Relaxed structures: ZnSe/Al0.9375Ga0.0625As on Ge(110)

Each layer is strained to the substrate's lattice, and an alloy is one quasirandom cell.

A superlattice of the two layers (Al30As32Ga2Se32Zn32), relaxed in r2SCAN:
128
Lattice="7.9903 0 0 0 11.3 0 0 0 32.0193" pbc="T T T"
Zn 4.006 0.007 0.914
Zn 7.979 0.007 0.914
Zn 3.998 5.662 0.917
Zn 7.987 5.662 0.917
Se 1.997 4.189 0.99
Se 5.992 4.186 0.991
Se 1.997 9.843 0.991
Se 5.993 9.834 0.986
Se 0 1.328 2.992
Se 3.995 1.328 2.992
Zn 1.997 2.736 2.988
Zn 5.993 2.736 2.99
Se 3.996 6.979 2.993
Se 7.989 6.979 2.993
Zn 1.997 8.387 2.986
Zn 5.993 8.394 2.98
Se 1.997 4.161 4.979
Se 5.993 4.162 4.979
Zn 0 5.577 4.993
Zn 3.995 5.577 4.993
Se 1.998 9.811 4.978
Se 5.993 9.811 4.978
Zn 3.996 11.226 4.993
Zn 7.989 11.226 4.993
Se 0 1.338 6.992
Se 3.995 1.338 6.992
Zn 1.998 2.753 6.983
Zn 5.993 2.753 6.984
Se 0 6.989 6.992
Se 3.995 6.988 6.992
Zn 1.998 8.404 6.983
Zn 5.993 8.404 6.983
Se 1.998 4.164 8.983
Se 5.993 4.164 8.983
Zn 0 5.579 8.993
Zn 3.995 5.579 8.993
Se 1.998 9.814 8.982
Se 5.993 9.814 8.983
Zn 0 11.229 8.993
Zn 3.995 11.229 8.993
Se 0 1.337 10.995
Se 3.995 1.337 10.995
Zn 1.998 2.752 10.98
Zn 5.993 2.751 10.98
Se 0 6.987 10.995
Se 3.995 6.987 10.995
Zn 1.998 8.402 10.98
Zn 5.993 8.402 10.98
Se 1.998 4.154 12.98
Se 5.993 4.154 12.979
Zn 0 5.563 12.985
Zn 3.995 5.563 12.985
Se 1.998 9.804 12.979
Se 5.993 9.804 12.98
Zn 0 11.213 12.985
Zn 3.995 11.213 12.985
Se 0 1.365 14.979
Se 3.995 1.365 14.979
Se 0 7.015 14.979
Se 3.995 7.015 14.979
Zn 1.998 2.839 15.058
Zn 5.993 2.839 15.058
Zn 1.998 8.489 15.058
Zn 5.993 8.489 15.059
Al 0 0.018 17.02
Al 3.995 0.018 17.02
As 1.998 4.287 16.978
As 5.993 4.288 16.977
Al 0 5.667 17.019
Al 3.995 5.667 17.019
As 1.998 9.938 16.978
As 5.993 9.938 16.979
As 0 1.489 18.973
As 3.995 1.489 18.973
Al 1.998 2.906 18.985
Al 5.993 2.906 18.984
As 0 7.138 18.971
As 3.995 7.138 18.971
Al 1.998 8.556 18.984
Al 5.993 8.553 18.984
Al 0.001 0.073 20.98
Al 3.995 0.073 20.98
As 1.998 4.309 20.993
As 5.993 4.308 20.992
Al 3.997 5.724 20.977
Al 7.989 5.724 20.977
As 1.998 9.958 20.992
As 5.993 9.96 20.988
As 0 1.484 22.983
As 3.995 1.484 22.983
Al 1.998 2.898 22.994
Al 5.993 2.898 22.993
As 0.004 7.131 22.982
As 3.991 7.131 22.982
Ga 5.993 8.547 22.991
Al 1.998 8.552 22.994
Al 0.001 0.073 24.985
Al 3.995 0.073 24.985
As 1.998 4.308 24.997
As 5.993 4.307 24.998
Al 3.996 5.723 24.986
Al 7.989 5.723 24.986
As 1.998 9.958 24.998
As 5.993 9.96 24.997
As 3.996 1.48 26.989
As 7.989 1.48 26.989
Al 1.998 2.896 27.002
Al 5.993 2.898 27.003
As 0.001 7.131 26.988
As 3.994 7.131 26.988
Al 1.998 8.548 27.003
Al 5.993 8.544 26.996
Al 0.002 0.082 29.003
Al 3.993 0.082 29.003
As 1.997 4.307 29.012
As 5.993 4.311 29.011
Al 0.001 5.726 28.994
Al 3.994 5.726 28.994
As 1.997 9.963 29.01
As 5.993 9.967 28.998
Ga 5.993 8.462 30.926
As 3.996 1.46 31.012
As 7.989 1.46 31.012
Al 1.997 2.839 30.969
Al 5.993 2.841 30.967
As 0.012 7.101 31.007
As 3.983 7.1 31.007
Al 1.997 8.504 30.968
